Relaxed structures from a DFT study of these cases:
- a 2-atom Rh cluster on α-cristobalite SiO2(101) with 4.9 F per nm²
- a single Rh adatom on α-cristobalite SiO2(101) with 4.9 F per nm²
- a 3-atom Rh cluster on α-cristobalite SiO2(101) with 4.9 F per nm²
- a 4-atom Rh cluster on α-cristobalite SiO2(101) with 4.9 F per nm²
- a 5-atom Rh cluster on α-cristobalite SiO2(101) with 4.9 F per nm²
- a 6-atom Rh cluster on α-cristobalite SiO2(101) with 4.9 F per nm²

They can include metastable forms and reference structures, such as a clean host or a free molecule. Learned potentials proposed many of the starting structures, and made any amorphous part.

A slab (F8H8O56RhSi32, net moment 1 μB), relaxed in r2SCAN+rVV10 with the first 40 atoms held:
105
Lattice="12.8567 0 0 -2.0524 12.6918 0 0 0 26.7" pbc="T T F"
H 7.08 2.814 2
H 3.353 5.987 2
H -0.375 9.16 2
H 8.755 12.333 2
H 1.73 0.184 2.474
H 10.859 3.357 2.474
H 7.132 6.53 2.474
H 3.405 9.703 2.474
O 5.86 1.102 3.332
O 2.133 4.275 3.332
O 11.262 7.448 3.332
O 7.535 10.621 3.332
Si 6.589 2.542 3.355
Si 2.862 5.715 3.355
Si -0.866 8.888 3.355
Si 8.264 12.061 3.355
Si 2.254 0.294 3.843
O 9.267 0.518 3.774
Si 11.383 3.467 3.843
O 5.539 3.691 3.774
Si 7.656 6.64 3.843
O 1.812 6.864 3.774
Si 3.929 9.813 3.843
O 10.941 10.037 3.774
O 0 2.816 3.898
O 9.129 5.989 3.898
O 5.402 9.162 3.898
O 1.675 12.335 3.898
Si 5.232 0.017 4.345
O 2.383 1.84 4.29
Si 1.505 3.19 4.345
O 11.512 5.013 4.29
Si 10.634 6.363 4.345
O 7.785 8.186 4.29
Si 6.907 9.536 4.345
O 4.058 11.359 4.29
O 7.806 2.578 4.414
O 4.078 5.75 4.414
O 0.351 8.923 4.414
O 9.48 12.096 4.414
Si 5.376 4.892 4.845
Si 1.649 8.063 4.843
Si 10.778 11.239 4.849
Si 9.106 1.717 4.851
O 10.404 2.679 4.861
O 6.679 5.847 4.867
O 2.951 9.021 4.865
O -0.772 12.191 4.869
O 5.256 0.651 5.833
O 1.535 3.842 5.82
O 10.661 7.003 5.829
O 6.931 10.167 5.832
O 8.916 1.122 6.334
O 5.177 4.303 6.337
O 1.449 7.458 6.324
O 10.594 10.632 6.336
Si 4.744 0.418 7.339
O 0.156 2.236 7.349
Si 0.953 3.629 7.308
O 9.384 5.264 7.295
Si 10.082 6.718 7.307
O 5.587 8.491 7.315
Si 6.361 9.911 7.318
O 1.917 11.697 7.407
O 3.691 1.594 7.733
O -0.049 4.832 7.691
O 8.986 7.837 7.695
O 5.333 11.085 7.724
O 11.07 0.659 7.828
Si 9.594 1.272 7.805
Si 5.798 4.487 7.82
Si 2.051 7.654 7.812
Si -1.699 10.746 7.843
O 7.256 3.813 7.902
O 3.507 6.962 7.919
O -0.192 10.171 7.946
O 9.664 2.833 8.226
O 5.934 6.045 8.214
O 2.232 9.218 8.157
O 2.21 3.719 8.337
Si 8.779 4.16 8.301
Si 5.017 7.362 8.309
Si 1.326 10.531 8.348
O -1.657 12.293 8.324
O 5.975 0.488 8.375
O 11.276 6.815 8.392
O 7.574 9.921 8.384
Si 12.538 1.125 8.459
Si 3.48 2.837 8.749
O 8.605 0.494 8.825
Si -0.251 5.996 8.788
Si 8.853 9.027 8.779
O 10.195 9.912 8.822
Si 5.219 12.3 8.784
O 4.802 3.737 8.851
O 1.032 6.965 8.851
Rh 1.836 0.64 9.423
F 8.824 4.748 9.759
F 5.071 7.918 9.778
F 12.024 1.73 9.851
F 1.447 10.955 9.863
F 3.257 2.227 10.22
F -0.442 5.37 10.212
F 8.632 8.427 10.209
F 4.972 11.72 10.219

A slab (F8H8O56RhSi32, net moment 1 μB), relaxed in PBEsol with the first 40 atoms held:
105
Lattice="12.8567 0 0 -2.0524 12.6918 0 0 0 26.7" pbc="T T F"
H 7.08 2.814 2
H 3.353 5.987 2
H -0.375 9.16 2
H 8.755 12.333 2
H 1.73 0.184 2.474
H 10.859 3.357 2.474
H 7.132 6.53 2.474
H 3.405 9.703 2.474
O 5.86 1.102 3.332
O 2.133 4.275 3.332
O 11.262 7.448 3.332
O 7.535 10.621 3.332
Si 6.589 2.542 3.355
Si 2.862 5.715 3.355
Si -0.866 8.888 3.355
Si 8.264 12.061 3.355
Si 2.254 0.294 3.843
O 9.267 0.518 3.774
Si 11.383 3.467 3.843
O 5.539 3.691 3.774
Si 7.656 6.64 3.843
O 1.812 6.864 3.774
Si 3.929 9.813 3.843
O 10.941 10.037 3.774
O 0 2.816 3.898
O 9.129 5.989 3.898
O 5.402 9.162 3.898
O 1.675 12.335 3.898
Si 5.232 0.017 4.345
O 2.383 1.84 4.29
Si 1.505 3.19 4.345
O 11.512 5.013 4.29
Si 10.634 6.363 4.345
O 7.785 8.186 4.29
Si 6.907 9.536 4.345
O 4.058 11.359 4.29
O 7.806 2.578 4.414
O 4.078 5.75 4.414
O 0.351 8.923 4.414
O 9.48 12.096 4.414
Si 9.11 1.716 4.864
O 10.41 2.682 4.877
Si 5.378 4.89 4.86
O 6.685 5.848 4.883
Si 1.652 8.063 4.857
O 2.958 9.023 4.882
Si 10.781 11.239 4.859
O -0.765 12.193 4.885
O 5.264 0.648 5.842
O 1.536 3.841 5.83
O 10.651 6.985 5.847
O 6.92 10.149 5.851
O 8.937 1.124 6.36
O 5.168 4.305 6.359
O 1.446 7.475 6.352
O 10.593 10.648 6.359
Si 4.736 0.403 7.348
Si 0.931 3.649 7.319
Si 10.063 6.727 7.336
Si 6.352 9.903 7.348
O 0.099 2.269 7.363
O 9.33 5.284 7.355
O 5.588 8.472 7.38
O 1.916 11.672 7.405
O 3.65 1.569 7.72
O -0.063 4.872 7.68
O 8.987 7.882 7.707
O 5.313 11.083 7.74
O 11.067 0.655 7.927
Si 9.589 1.282 7.852
Si 5.758 4.462 7.867
Si 2.038 7.666 7.853
Si -1.693 10.774 7.871
O 7.223 3.785 7.965
O 3.488 6.953 7.972
O -0.198 10.158 7.989
O 2.238 9.227 8.227
O 9.656 2.848 8.278
O 5.905 6.017 8.298
O -1.604 12.336 8.335
O 5.952 0.492 8.41
O 2.176 3.738 8.373
Si 8.743 4.166 8.368
O 11.251 6.831 8.436
Si 4.999 7.351 8.384
O 7.564 9.954 8.424
Si 1.319 10.543 8.396
Si 12.548 1.161 8.509
Si 3.413 2.791 8.775
Si -0.269 6.005 8.817
Si 8.854 9.06 8.813
Si 5.201 12.295 8.815
O 8.584 0.503 8.866
O 4.752 3.688 8.88
O 1.01 6.988 8.901
O 10.185 9.974 8.871
Rh 1.866 0.691 9.397
F 8.786 4.738 9.841
F 12.083 1.759 9.931
F 5.047 7.905 9.863
F 1.44 10.994 9.912
F -0.454 5.349 10.237
F 8.642 8.45 10.249
F 3.232 2.186 10.277
F 4.955 11.712 10.259

A slab (F8H8O56RhSi32, net moment 1 μB), relaxed in rev-vdW-DF2 with the first 40 atoms held:
105
Lattice="12.8567 0 0 -2.0524 12.6918 0 0 0 26.7" pbc="T T F"
H 7.08 2.814 2
H 3.353 5.987 2
H -0.375 9.16 2
H 8.755 12.333 2
H 1.73 0.184 2.474
H 10.859 3.357 2.474
H 7.132 6.53 2.474
H 3.405 9.703 2.474
O 5.86 1.102 3.332
O 2.133 4.275 3.332
O 11.262 7.448 3.332
O 7.535 10.621 3.332
Si 6.589 2.542 3.355
Si 2.862 5.715 3.355
Si -0.866 8.888 3.355
Si 8.264 12.061 3.355
Si 2.254 0.294 3.843
O 9.267 0.518 3.774
Si 11.383 3.467 3.843
O 5.539 3.691 3.774
Si 7.656 6.64 3.843
O 1.812 6.864 3.774
Si 3.929 9.813 3.843
O 10.941 10.037 3.774
O 0 2.816 3.898
O 9.129 5.989 3.898
O 5.402 9.162 3.898
O 1.675 12.335 3.898
Si 5.232 0.017 4.345
O 2.383 1.84 4.29
Si 1.505 3.19 4.345
O 11.512 5.013 4.29
Si 10.634 6.363 4.345
O 7.785 8.186 4.29
Si 6.907 9.536 4.345
O 4.058 11.359 4.29
O 7.806 2.578 4.414
O 4.078 5.75 4.414
O 0.351 8.923 4.414
O 9.48 12.096 4.414
Si 9.107 1.713 4.87
O 10.412 2.679 4.888
Si 5.377 4.888 4.864
O 6.688 5.848 4.893
Si 1.65 8.06 4.862
O 2.959 9.022 4.892
Si 10.779 11.235 4.868
O -0.764 12.192 4.895
O 5.258 0.658 5.845
O 1.537 3.847 5.832
O 10.66 7.007 5.842
O 6.931 10.172 5.845
O 1.438 7.442 6.348
O 8.908 1.106 6.359
O 5.165 4.29 6.362
O 10.586 10.619 6.362
Si 0.936 3.633 7.324
O 9.363 5.26 7.312
Si 10.066 6.722 7.325
O 5.576 8.478 7.331
Si 6.346 9.912 7.336
Si 4.728 0.417 7.355
O 0.141 2.227 7.362
O 1.902 11.684 7.411
O 3.656 1.593 7.746
O -0.082 4.839 7.697
O 8.957 7.848 7.706
O 5.3 11.087 7.735
Si 9.591 1.256 7.842
Si 2.052 7.633 7.843
O 11.068 0.619 7.874
O 7.25 3.768 7.937
Si 5.792 4.467 7.856
Si -1.695 10.731 7.878
O 3.506 6.916 7.951
O -0.189 10.126 7.982
O 2.263 9.204 8.187
O 9.685 2.826 8.261
Si 8.776 4.149 8.339
O 5.957 6.031 8.257
Si 5.019 7.347 8.347
O 5.949 0.5 8.418
O 2.184 3.738 8.381
O 11.253 6.831 8.432
O 7.553 9.941 8.425
Si 1.335 10.515 8.38
O -1.622 12.291 8.356
Si 12.535 1.125 8.504
Si 3.448 2.829 8.792
Si -0.273 5.991 8.824
Si 8.833 9.028 8.817
Si 5.194 12.293 8.824
O 8.59 0.489 8.876
O 4.785 3.726 8.898
O 1.023 6.96 8.899
O 10.186 9.914 8.874
Rh 1.821 0.654 9.483
F 8.818 4.746 9.808
F 5.066 7.915 9.827
F 12.006 1.752 9.901
F 1.466 10.948 9.906
F 3.242 2.226 10.29
F -0.469 5.345 10.253
F 8.604 8.41 10.253
F 4.942 11.694 10.265

A slab (F8H8O56Rh2Si32, net moment 4 μB), relaxed in r2SCAN+rVV10 with the first 40 atoms held:
106
Lattice="12.8567 0 0 -2.0524 12.6918 0 0 0 26.7" pbc="T T F"
H 7.08 2.814 2
H 3.353 5.987 2
H -0.375 9.16 2
H 8.755 12.333 2
H 1.73 0.184 2.474
H 10.859 3.357 2.474
H 7.132 6.53 2.474
H 3.405 9.703 2.474
O 5.86 1.102 3.332
O 2.133 4.275 3.332
O 11.262 7.448 3.332
O 7.535 10.621 3.332
Si 6.589 2.542 3.355
Si 2.862 5.715 3.355
Si -0.866 8.888 3.355
Si 8.264 12.061 3.355
Si 2.254 0.294 3.843
O 9.267 0.518 3.774
Si 11.383 3.467 3.843
O 5.539 3.691 3.774
Si 7.656 6.64 3.843
O 1.812 6.864 3.774
Si 3.929 9.813 3.843
O 10.941 10.037 3.774
O 0 2.816 3.898
O 9.129 5.989 3.898
O 5.402 9.162 3.898
O 1.675 12.335 3.898
Si 5.232 0.017 4.345
O 2.383 1.84 4.29
Si 1.505 3.19 4.345
O 11.512 5.013 4.29
Si 10.634 6.363 4.345
O 7.785 8.186 4.29
Si 6.907 9.536 4.345
O 4.058 11.359 4.29
O 7.806 2.578 4.414
O 4.078 5.75 4.414
O 0.351 8.923 4.414
O 9.48 12.096 4.414
Si 9.104 1.719 4.848
Si 5.376 4.892 4.846
Si 1.649 8.065 4.846
Si 10.778 11.238 4.845
O 10.409 2.672 4.865
O 6.68 5.846 4.867
O 2.953 9.02 4.866
O -0.774 12.193 4.866
O 5.265 0.646 5.833
O 1.536 3.824 5.831
O 10.673 7.005 5.827
O 6.932 10.164 5.833
O 8.903 1.133 6.334
O 5.175 4.304 6.34
O 1.446 7.469 6.33
O 10.577 10.642 6.329
Si 4.726 0.357 7.324
O 0.289 2.097 7.342
Si 0.995 3.547 7.324
O 9.41 5.251 7.271
Si 10.118 6.702 7.312
O 5.64 8.45 7.318
Si 6.38 9.888 7.325
O 1.923 11.62 7.323
O 3.672 1.515 7.729
O 9.059 7.843 7.736
O 5.332 11.036 7.744
Si 9.525 1.269 7.823
Si 5.819 4.463 7.814
O -0.054 4.689 7.751
Si 2.056 7.619 7.821
Si -1.668 10.781 7.819
O 11.006 0.626 7.861
O 7.29 3.818 7.864
O 3.526 6.956 7.886
O -0.194 10.126 7.877
O 2.205 9.17 8.241
O -1.52 12.331 8.249
Si 12.506 0.981 8.313
O 9.668 2.819 8.254
Si 8.801 4.17 8.308
O 5.921 6.006 8.256
Si 5.029 7.343 8.313
Si 1.31 10.503 8.309
O 5.941 0.407 8.38
O 2.236 3.609 8.362
O 11.331 6.75 8.376
O 7.603 9.913 8.377
O 8.573 0.45 8.821
Si 3.511 2.728 8.77
O 4.851 3.642 8.838
Si -0.227 5.904 8.803
O 1.077 6.844 8.836
Si 8.902 9.057 8.792
O 10.21 9.994 8.824
Si 5.189 12.245 8.815
F 8.893 4.831 9.73
F 12.528 1.54 9.782
F 5.055 7.913 9.776
F 1.333 11.07 9.774
F 3.321 2.179 10.23
F -0.435 5.322 10.242
F 8.693 8.479 10.232
F 4.975 11.635 10.24
Rh 6.185 2.768 10.815
Rh 8.012 2.226 11.917

A slab (F8H8O56Rh2Si32, net moment 4 μB), relaxed in r2SCAN+rVV10 with the first 40 atoms held:
106
Lattice="12.8567 0 0 -2.0524 12.6918 0 0 0 26.7" pbc="T T F"
H 7.08 2.814 2
H 3.353 5.987 2
H -0.375 9.16 2
H 8.755 12.333 2
H 1.73 0.184 2.474
H 10.859 3.357 2.474
H 7.132 6.53 2.474
H 3.405 9.703 2.474
O 5.86 1.102 3.332
O 2.133 4.275 3.332
O 11.262 7.448 3.332
O 7.535 10.621 3.332
Si 6.589 2.542 3.355
Si 2.862 5.715 3.355
Si -0.866 8.888 3.355
Si 8.264 12.061 3.355
Si 2.254 0.294 3.843
O 9.267 0.518 3.774
Si 11.383 3.467 3.843
O 5.539 3.691 3.774
Si 7.656 6.64 3.843
O 1.812 6.864 3.774
Si 3.929 9.813 3.843
O 10.941 10.037 3.774
O 0 2.816 3.898
O 9.129 5.989 3.898
O 5.402 9.162 3.898
O 1.675 12.335 3.898
Si 5.232 0.017 4.345
O 2.383 1.84 4.29
Si 1.505 3.19 4.345
O 11.512 5.013 4.29
Si 10.634 6.363 4.345
O 7.785 8.186 4.29
Si 6.907 9.536 4.345
O 4.058 11.359 4.29
O 7.806 2.578 4.414
O 4.078 5.75 4.414
O 0.351 8.923 4.414
O 9.48 12.096 4.414
Si 9.104 1.719 4.846
Si 5.376 4.891 4.846
Si 1.649 8.064 4.849
Si 10.78 11.239 4.846
O 10.408 2.674 4.868
O 6.68 5.847 4.867
O 2.955 9.018 4.866
O -0.774 12.194 4.867
O 5.266 0.655 5.83
O 1.534 3.821 5.832
O 10.666 6.993 5.833
O 6.939 10.161 5.838
O 8.897 1.123 6.331
O 5.17 4.294 6.33
O 1.441 7.479 6.337
O 10.585 10.647 6.335
Si 4.701 0.363 7.313
O 0.214 2.122 7.313
Si 0.967 3.554 7.32
O 9.345 5.279 7.302
Si 10.106 6.704 7.316
O 5.63 8.448 7.313
Si 6.367 9.885 7.321
O 1.926 11.609 7.282
O 3.649 1.515 7.727
O -0.071 4.718 7.722
O 9.061 7.871 7.72
O 5.33 11.046 7.731
Si 9.503 1.277 7.824
Si 5.772 4.442 7.823
Si 2.046 7.622 7.831
Si -1.657 10.818 7.823
O 10.972 0.615 7.895
O 7.243 3.782 7.895
O 3.519 6.96 7.89
O -0.189 10.163 7.904
O 9.648 2.832 8.238
O 5.92 5.998 8.239
O -1.529 12.37 8.239
Si 12.478 1.007 8.311
Si 8.751 4.165 8.304
Si 5.026 7.332 8.307
O 2.201 9.174 8.255
Si 1.325 10.523 8.317
O 5.91 0.406 8.383
O 2.181 3.574 8.383
O 11.304 6.735 8.392
O 7.575 9.911 8.398
O 8.516 0.504 8.834
Si 3.485 2.72 8.791
O 4.786 3.667 8.83
Si -0.237 5.902 8.817
O 1.078 6.828 8.839
Si 8.902 9.086 8.763
O 10.193 10.04 8.822
Si 5.163 12.252 8.795
F 1.435 11.174 9.745
F 12.512 1.576 9.775
F 8.796 4.747 9.765
F 5.071 7.904 9.772
F 3.281 2.13 10.228
F -0.439 5.252 10.226
F 8.755 8.497 10.227
F 4.958 11.657 10.23
Rh 11.227 8.546 11.177
Rh 0.506 8.784 11.648

A slab (F8H8O56Rh2Si32, net moment 4 μB), relaxed in r2SCAN+rVV10 with the first 40 atoms held:
106
Lattice="12.8567 0 0 -2.0524 12.6918 0 0 0 26.7" pbc="T T F"
H 7.08 2.814 2
H 3.353 5.987 2
H -0.375 9.16 2
H 8.755 12.333 2
H 1.73 0.184 2.474
H 10.859 3.357 2.474
H 7.132 6.53 2.474
H 3.405 9.703 2.474
O 5.86 1.102 3.332
O 2.133 4.275 3.332
O 11.262 7.448 3.332
O 7.535 10.621 3.332
Si 6.589 2.542 3.355
Si 2.862 5.715 3.355
Si -0.866 8.888 3.355
Si 8.264 12.061 3.355
Si 2.254 0.294 3.843
O 9.267 0.518 3.774
Si 11.383 3.467 3.843
O 5.539 3.691 3.774
Si 7.656 6.64 3.843
O 1.812 6.864 3.774
Si 3.929 9.813 3.843
O 10.941 10.037 3.774
O 0 2.816 3.898
O 9.129 5.989 3.898
O 5.402 9.162 3.898
O 1.675 12.335 3.898
Si 5.232 0.017 4.345
O 2.383 1.84 4.29
Si 1.505 3.19 4.345
O 11.512 5.013 4.29
Si 10.634 6.363 4.345
O 7.785 8.186 4.29
Si 6.907 9.536 4.345
O 4.058 11.359 4.29
O 7.806 2.578 4.414
O 4.078 5.75 4.414
O 0.351 8.923 4.414
O 9.48 12.096 4.414
Si 9.104 1.719 4.846
Si 5.376 4.892 4.846
Si 1.649 8.064 4.846
Si 10.779 11.238 4.846
O 10.408 2.674 4.867
O 6.68 5.847 4.866
O 2.953 9.02 4.866
O -0.774 12.193 4.865
O 5.264 0.647 5.833
O 1.532 3.82 5.833
O 10.658 6.997 5.831
O 6.939 10.164 5.835
O 8.901 1.123 6.331
O 5.176 4.295 6.331
O 1.445 7.469 6.33
O 10.582 10.647 6.332
Si 4.711 0.37 7.322
O 0.236 2.109 7.316
Si 0.976 3.545 7.324
O 9.358 5.281 7.309
Si 10.106 6.714 7.32
O 5.637 8.45 7.308
Si 6.38 9.885 7.322
O 1.922 11.622 7.315
O 3.662 1.523 7.734
O -0.071 4.695 7.743
O 9.065 7.871 7.742
O 5.336 11.044 7.731
Si 9.513 1.276 7.821
Si 5.784 4.447 7.822
Si 2.058 7.606 7.821
Si -1.674 10.803 7.827
O 10.983 0.616 7.889
O 7.254 3.785 7.895
O 3.533 6.956 7.879
O -0.2 10.145 7.887
O 9.657 2.83 8.236
O 5.933 6 8.237
O 2.203 9.165 8.234
O -1.519 12.357 8.239
Si 12.49 0.995 8.31
Si 8.763 4.164 8.304
Si 5.038 7.334 8.302
Si 1.312 10.497 8.29
O 5.922 0.407 8.386
O 2.194 3.579 8.382
O 11.322 6.741 8.376
O 7.582 9.913 8.396
O 8.528 0.503 8.833
Si 3.498 2.731 8.795
O 4.8 3.673 8.833
Si -0.23 5.905 8.807
O 1.092 6.814 8.829
Si 8.899 9.08 8.8
O 10.177 10.047 8.824
Si 5.176 12.249 8.794
F 12.524 1.565 9.774
F 8.809 4.736 9.77
F 5.075 7.905 9.767
F 1.383 11.088 9.765
F 3.292 2.139 10.231
F -0.45 5.293 10.238
F 8.692 8.489 10.242
F 4.965 11.661 10.231
Rh 11.476 7.991 11.545
Rh 0.097 9.616 11.472

A slab (F8H8O56Rh2Si32, net moment 4 μB), relaxed in r2SCAN+rVV10 with the first 40 atoms held:
106
Lattice="12.8567 0 0 -2.0524 12.6918 0 0 0 26.7" pbc="T T F"
H 7.08 2.814 2
H 3.353 5.987 2
H -0.375 9.16 2
H 8.755 12.333 2
H 1.73 0.184 2.474
H 10.859 3.357 2.474
H 7.132 6.53 2.474
H 3.405 9.703 2.474
O 5.86 1.102 3.332
O 2.133 4.275 3.332
O 11.262 7.448 3.332
O 7.535 10.621 3.332
Si 6.589 2.542 3.355
Si 2.862 5.715 3.355
Si -0.866 8.888 3.355
Si 8.264 12.061 3.355
Si 2.254 0.294 3.843
O 9.267 0.518 3.774
Si 11.383 3.467 3.843
O 5.539 3.691 3.774
Si 7.656 6.64 3.843
O 1.812 6.864 3.774
Si 3.929 9.813 3.843
O 10.941 10.037 3.774
O 0 2.816 3.898
O 9.129 5.989 3.898
O 5.402 9.162 3.898
O 1.675 12.335 3.898
Si 5.232 0.017 4.345
O 2.383 1.84 4.29
Si 1.505 3.19 4.345
O 11.512 5.013 4.29
Si 10.634 6.363 4.345
O 7.785 8.186 4.29
Si 6.907 9.536 4.345
O 4.058 11.359 4.29
O 7.806 2.578 4.414
O 4.078 5.75 4.414
O 0.351 8.923 4.414
O 9.48 12.096 4.414
Si 9.103 1.718 4.845
Si 5.376 4.891 4.846
Si 1.65 8.064 4.848
Si 10.778 11.238 4.846
O 10.408 2.674 4.866
O 6.681 5.845 4.865
O 2.952 9.02 4.865
O -0.775 12.193 4.865
O 5.256 0.648 5.833
O 1.538 3.818 5.834
O 10.658 6.995 5.833
O 6.945 10.184 5.825
O 8.898 1.125 6.33
O 5.172 4.297 6.331
O 1.464 7.467 6.338
O 10.575 10.644 6.332
Si 4.693 0.392 7.323
O 0.23 2.113 7.322
Si 0.976 3.544 7.319
O 9.348 5.288 7.316
Si 10.084 6.725 7.315
O 5.635 8.466 7.268
Si 6.373 9.903 7.307
O 1.874 11.662 7.324
O 3.665 1.569 7.726
O -0.08 4.707 7.705
O 9.048 7.887 7.725
O 5.326 11.06 7.715
Si 9.502 1.281 7.822
Si 5.779 4.464 7.822
Si 2.085 7.653 7.824
Si -1.682 10.8 7.827
O 10.973 0.621 7.894
O 7.243 3.787 7.898
O 3.549 6.991 7.911
O -0.214 10.137 7.908
O 9.65 2.837 8.23
O 5.947 6.021 8.212
O 2.198 9.21 8.208
O -1.535 12.355 8.238
Si 12.48 0.996 8.313
Si 8.751 4.167 8.309
Si 5.069 7.364 8.302
Si 1.292 10.534 8.318
O 5.907 0.416 8.386
O 2.177 3.603 8.393
O 11.303 6.762 8.378
O 7.576 9.937 8.382
O 8.513 0.512 8.832
Si 3.492 2.762 8.802
O 4.786 3.714 8.841
Si -0.252 5.907 8.759
O 1.065 6.855 8.817
Si 8.88 9.089 8.795
O 10.182 10.032 8.834
Si 5.161 12.256 8.79
F 5.22 7.973 9.741
F 12.518 1.567 9.777
F 8.802 4.735 9.774
F 1.339 11.095 9.782
F 3.284 2.159 10.231
F -0.402 5.34 10.216
F 8.675 8.492 10.227
F 4.959 11.657 10.222
Rh 2.004 7.007 11.037
Rh 3.349 8.025 12.449

A slab (F8H8O56Rh2Si32, net moment 4 μB), relaxed in r2SCAN+rVV10 with the first 40 atoms held:
106
Lattice="12.8567 0 0 -2.0524 12.6918 0 0 0 26.7" pbc="T T F"
H 7.08 2.814 2
H 3.353 5.987 2
H -0.375 9.16 2
H 8.755 12.333 2
H 1.73 0.184 2.474
H 10.859 3.357 2.474
H 7.132 6.53 2.474
H 3.405 9.703 2.474
O 5.86 1.102 3.332
O 2.133 4.275 3.332
O 11.262 7.448 3.332
O 7.535 10.621 3.332
Si 6.589 2.542 3.355
Si 2.862 5.715 3.355
Si -0.866 8.888 3.355
Si 8.264 12.061 3.355
Si 2.254 0.294 3.843
O 9.267 0.518 3.774
Si 11.383 3.467 3.843
O 5.539 3.691 3.774
Si 7.656 6.64 3.843
O 1.812 6.864 3.774
Si 3.929 9.813 3.843
O 10.941 10.037 3.774
O 0 2.816 3.898
O 9.129 5.989 3.898
O 5.402 9.162 3.898
O 1.675 12.335 3.898
Si 5.232 0.017 4.345
O 2.383 1.84 4.29
Si 1.505 3.19 4.345
O 11.512 5.013 4.29
Si 10.634 6.363 4.345
O 7.785 8.186 4.29
Si 6.907 9.536 4.345
O 4.058 11.359 4.29
O 7.806 2.578 4.414
O 4.078 5.75 4.414
O 0.351 8.923 4.414
O 9.48 12.096 4.414
Si 9.104 1.719 4.845
Si 5.378 4.89 4.848
Si 1.648 8.065 4.846
Si 10.778 11.238 4.845
O 10.408 2.673 4.865
O 6.679 5.848 4.864
O 2.952 9.02 4.864
O -0.775 12.193 4.865
O 5.259 0.638 5.837
O 1.527 3.814 5.837
O 10.673 7.009 5.825
O 6.939 10.177 5.829
O 8.898 1.126 6.329
O 5.199 4.275 6.33
O 1.441 7.478 6.333
O 10.572 10.649 6.331
Si 4.678 0.38 7.318
O 0.194 2.12 7.312
Si 0.942 3.552 7.316
O 9.34 5.3 7.261
Si 10.089 6.731 7.302
O 5.542 8.518 7.269
Si 6.341 9.921 7.305
O 1.863 11.648 7.319
O 3.64 1.559 7.699
O -0.089 4.724 7.715
O 9.042 7.893 7.698
O 5.331 11.115 7.699
Si 9.491 1.299 7.824
Si 5.796 4.499 7.822
Si 2.024 7.642 7.834
Si -1.703 10.808 7.831
O 10.951 0.618 7.917
O 7.261 3.84 7.945
O 3.488 6.976 7.931
O -0.236 10.145 7.925
O 5.916 6.075 8.121
O 9.662 2.857 8.204
O 2.17 9.199 8.236
O -1.554 12.364 8.238
Si 12.46 1.005 8.316
Si 8.787 4.2 8.303
Si 5.003 7.385 8.282
Si 1.275 10.531 8.322
O 5.873 0.423 8.4
O 2.147 3.581 8.394
O 11.278 6.757 8.39
O 7.535 9.908 8.391
O 8.482 0.563 8.837
Si 3.472 2.756 8.761
O 4.767 3.724 8.815
Si -0.265 5.917 8.792
O 1.021 6.879 8.833
Si 8.858 9.078 8.778
O 10.145 10.042 8.826
Si 5.147 12.288 8.793
F 8.983 4.802 9.746
F 5.101 7.964 9.741
F 12.526 1.583 9.775
F 1.333 11.105 9.783
F 3.34 2.172 10.217
F -0.462 5.311 10.221
F 8.668 8.457 10.207
F 4.955 11.667 10.216
Rh 5.558 3.849 11.207
Rh 6.848 5.663 11.421

A slab (F8H8O56Rh2Si32, net moment 4 μB), relaxed in r2SCAN+rVV10 with the first 40 atoms held:
106
Lattice="12.8567 0 0 -2.0524 12.6918 0 0 0 26.7" pbc="T T F"
H 7.08 2.814 2
H 3.353 5.987 2
H -0.375 9.16 2
H 8.755 12.333 2
H 1.73 0.184 2.474
H 10.859 3.357 2.474
H 7.132 6.53 2.474
H 3.405 9.703 2.474
O 5.86 1.102 3.332
O 2.133 4.275 3.332
O 11.262 7.448 3.332
O 7.535 10.621 3.332
Si 6.589 2.542 3.355
Si 2.862 5.715 3.355
Si -0.866 8.888 3.355
Si 8.264 12.061 3.355
Si 2.254 0.294 3.843
O 9.267 0.518 3.774
Si 11.383 3.467 3.843
O 5.539 3.691 3.774
Si 7.656 6.64 3.843
O 1.812 6.864 3.774
Si 3.929 9.813 3.843
O 10.941 10.037 3.774
O 0 2.816 3.898
O 9.129 5.989 3.898
O 5.402 9.162 3.898
O 1.675 12.335 3.898
Si 5.232 0.017 4.345
O 2.383 1.84 4.29
Si 1.505 3.19 4.345
O 11.512 5.013 4.29
Si 10.634 6.363 4.345
O 7.785 8.186 4.29
Si 6.907 9.536 4.345
O 4.058 11.359 4.29
O 7.806 2.578 4.414
O 4.078 5.75 4.414
O 0.351 8.923 4.414
O 9.48 12.096 4.414
Si 9.104 1.719 4.847
Si 5.376 4.892 4.846
Si 1.649 8.064 4.845
Si 10.78 11.235 4.848
O 10.406 2.675 4.865
O 6.68 5.847 4.866
O 2.954 9.018 4.866
O -0.776 12.193 4.864
O 5.271 0.664 5.826
O 1.541 3.831 5.829
O 10.655 6.987 5.837
O 6.927 10.165 5.835
O 8.901 1.128 6.333
O 5.168 4.303 6.332
O 1.439 7.468 6.328
O 10.605 10.617 6.329
Si 4.68 0.395 7.301
O 0.109 2.198 7.269
Si 0.931 3.587 7.303
O 9.3 5.331 7.343
Si 10.081 6.746 7.324
O 5.591 8.48 7.32
Si 6.34 9.912 7.316
O 1.875 11.658 7.267
O 3.635 1.56 7.691
O -0.064 4.795 7.688
O 9.059 7.939 7.702
O 5.31 11.088 7.708
Si 9.475 1.306 7.836
Si 5.744 4.468 7.834
Si 2.037 7.65 7.819
Si -1.657 10.861 7.82
O 7.211 3.804 7.936
O 3.496 6.967 7.913
O 10.937 0.636 7.953
O -0.198 10.19 7.961
O -1.531 12.443 8.089
O 9.623 2.868 8.222
O 5.899 6.025 8.237
O 2.211 9.21 8.188
Si 12.456 1.051 8.281
Si 8.722 4.194 8.329
Si 5.003 7.358 8.317
Si 1.332 10.549 8.304
O 5.865 0.42 8.394
O 2.118 3.56 8.398
O 11.278 6.788 8.403
O 7.544 9.949 8.395
O 8.465 0.553 8.835
Si 3.448 2.739 8.778
O 4.729 3.711 8.828
Si -0.252 5.959 8.791
O 1.032 6.926 8.846
Si 8.876 9.135 8.765
O 10.159 10.117 8.822
Si 5.131 12.276 8.791
F 12.575 1.625 9.74
F 8.781 4.745 9.8
F 5.056 7.928 9.78
F 1.549 11.133 9.755
F 3.265 2.108 10.206
F -0.445 5.325 10.21
F 8.742 8.551 10.22
F 4.937 11.663 10.218
Rh 10.936 10.322 11.234
Rh -0.509 12.055 11.306
